Relaxed structures from a DFT study of atomic Cl adsorbed on bare C54-TiSi2(001)

They can include metastable forms and reference structures, such as a clean host or a free molecule. Learned potentials proposed many of the starting structures, and made any amorphous part.

A slab (64 Si and 32 Ti atoms), relaxed in optB88-vdW with the first 48 atoms held:
96
Lattice="12.6778 0 0 -1.7814 12.6219 0 0 0 23.2392" pbc="T T F"
Si 5.014 0.257 5.052
Ti 2.265 0.789 5.052
Si 12.195 1.321 5.052
Si 9.545 1.835 5.052
Ti 6.797 2.366 5.052
Si 4.05 2.899 5.052
Si 1.398 3.412 5.052
Ti 11.329 3.945 5.052
Si 8.581 4.476 5.052
Si 5.93 4.99 5.052
Ti 3.183 5.522 5.052
Si 0.434 6.054 5.052
Si 10.462 6.568 5.052
Ti 7.714 7.1 5.052
Si 4.966 7.632 5.052
Si 2.316 8.146 5.052
Ti -0.433 8.677 5.052
Si 9.498 9.21 5.052
Si 6.847 9.723 5.052
Ti 4.099 10.256 5.052
Si 1.351 10.787 5.052
Si -1.299 11.3 5.052
Ti 8.631 11.833 5.052
Si 5.883 12.365 5.052
Ti 0 0 7.201
Si 9.93 0.532 7.201
Si 7.279 1.046 7.201
Ti 4.532 1.578 7.201
Si 1.783 2.11 7.201
Si 11.811 2.623 7.201
Ti 9.063 3.156 7.201
Si 6.315 3.688 7.201
Si 3.665 4.201 7.201
Ti 0.916 4.733 7.201
Si 10.847 5.265 7.201
Si 8.196 5.779 7.201
Ti 5.448 6.311 7.201
Si 2.701 6.843 7.201
Si 0.049 7.357 7.201
Ti 9.98 7.889 7.201
Si 7.231 8.421 7.201
Si 4.581 8.934 7.201
Ti 1.834 9.466 7.201
Si -0.914 9.999 7.201
Si 9.113 10.512 7.201
Ti 6.364 11.045 7.201
Si 3.617 11.576 7.201
Si 0.966 12.089 7.201
Si 0.864 1.159 9.266
Ti 2.738 3.18 9.316
Si 10.041 4.18 9.349
Ti 7.333 4.691 9.339
Ti 11.772 6.335 9.332
Si 9.011 6.883 9.345
Si 5.447 10.009 9.345
Si 2.742 10.575 9.349
Si 7.356 12.067 9.308
Si 3.575 0.626 9.427
Ti 10.863 1.585 9.417
Si 8.16 2.095 9.399
Si 5.457 2.777 9.37
Si 4.571 5.157 9.449
Si 1.81 5.75 9.393
Si 6.348 7.273 9.374
Ti 3.635 7.905 9.37
Si 0.86 8.473 9.395
Si 10.934 8.918 9.431
Ti 8.152 9.45 9.352
Si 9.915 11.495 9.385
Ti 6.33 0.082 9.503
Si 0.002 3.631 9.47
Ti -0.016 11.137 9.476
Si 12.391 0.164 11.34
Ti 2.068 1.545 11.385
Si 9.631 2.96 11.446
Ti 9.377 5.501 11.416
Ti 5.816 8.568 11.444
Si 3.246 9.395 11.447
Ti 8.833 0.571 11.476
Si 4.6 1.873 11.546
Ti 6.977 2.928 11.49
Si 1.871 4.44 11.524
Si -0.648 4.907 11.504
Si 6.551 5.961 11.464
Si 4.003 6.364 11.464
Ti 1.314 7.074 11.516
Si 8.482 8.047 11.543
Si 5.229 11.101 11.518
Ti 2.342 11.866 11.528
Si 11.109 7.456 11.551
Si 0.737 9.715 11.558
Ti 10.439 10.173 11.62
Si 7.757 10.355 11.828
Si -0.154 11.8 12.347
Si 6.395 0.555 12.418
Si -0.394 8.5 13.225

A slab (64 Si and 32 Ti atoms), relaxed in RPBE with the first 48 atoms held:
96
Lattice="12.7079 0 0 -1.7856 12.6519 0 0 0 23.2944" pbc="T T F"
Si 5.026 0.257 5.064
Ti 2.271 0.791 5.064
Si 12.225 1.324 5.064
Si 9.568 1.839 5.064
Ti 6.813 2.372 5.064
Si 4.059 2.906 5.064
Si 1.402 3.42 5.064
Ti 11.355 3.954 5.064
Si 8.602 4.487 5.064
Si 5.944 5.002 5.064
Ti 3.19 5.535 5.064
Si 0.435 6.069 5.064
Si 10.486 6.583 5.064
Ti 7.733 7.117 5.064
Si 4.978 7.65 5.064
Si 2.321 8.165 5.064
Ti -0.433 8.698 5.064
Si 9.52 9.232 5.064
Si 6.863 9.746 5.064
Ti 4.109 10.28 5.064
Si 1.354 10.813 5.064
Si -1.302 11.327 5.064
Ti 8.651 11.861 5.064
Si 5.896 12.395 5.064
Ti 0 0 7.218
Si 9.954 0.534 7.218
Si 7.296 1.048 7.218
Ti 4.542 1.582 7.218
Si 1.788 2.115 7.218
Si 11.839 2.629 7.218
Ti 9.085 3.163 7.218
Si 6.33 3.697 7.218
Si 3.673 4.211 7.218
Ti 0.919 4.744 7.218
Si 10.872 5.278 7.218
Si 8.216 5.792 7.218
Ti 5.461 6.326 7.218
Si 2.707 6.86 7.218
Si 0.05 7.374 7.218
Ti 10.003 7.908 7.218
Si 7.249 8.441 7.218
Si 4.592 8.955 7.218
Ti 1.838 9.489 7.218
Si -0.917 10.023 7.218
Si 9.134 10.537 7.218
Ti 6.38 11.071 7.218
Si 3.626 11.604 7.218
Si 0.968 12.118 7.218
Si 0.865 1.161 9.288
Si 3.557 0.605 9.444
Si 8.17 2.109 9.421
Si 5.466 2.797 9.377
Ti 2.747 3.193 9.363
Si 10.068 4.201 9.37
Ti 7.337 4.715 9.369
Si 1.845 5.783 9.413
Ti 11.799 6.34 9.358
Si 9.042 6.885 9.371
Si 6.365 7.324 9.386
Ti 3.651 7.927 9.359
Si 0.863 8.476 9.417
Si 10.967 8.938 9.442
Ti 8.178 9.46 9.354
Si 5.443 10.038 9.364
Si 2.767 10.572 9.397
Si 9.933 11.516 9.394
Si 7.379 12.073 9.404
Ti 6.327 0.093 9.546
Ti 10.885 1.579 9.46
Si 0.014 3.648 9.491
Si 4.555 5.214 9.52
Ti -0.018 11.158 9.514
Si 12.409 0.129 11.348
Ti 2.037 1.521 11.441
Si 4.567 1.842 11.515
Ti 6.959 2.93 11.521
Si 9.664 2.99 11.46
Si 1.804 4.465 11.526
Si 12.006 4.896 11.53
Ti 9.393 5.521 11.468
Si 6.583 6.047 11.474
Si 4.015 6.555 11.547
Si 8.539 8.08 11.523
Ti 5.884 8.635 11.495
Si 3.253 9.307 11.503
Ti 8.749 0.635 11.557
Ti 1.321 7.102 11.583
Si 11.139 7.481 11.58
Si 0.745 9.712 11.592
Si 7.774 10.653 11.614
Si 5.195 11.14 11.552
Ti 2.337 11.866 11.584
Ti 10.474 10.168 11.662
Si -0.178 11.782 12.384
Si 6.331 0.56 12.489
Si -0.415 8.53 13.282
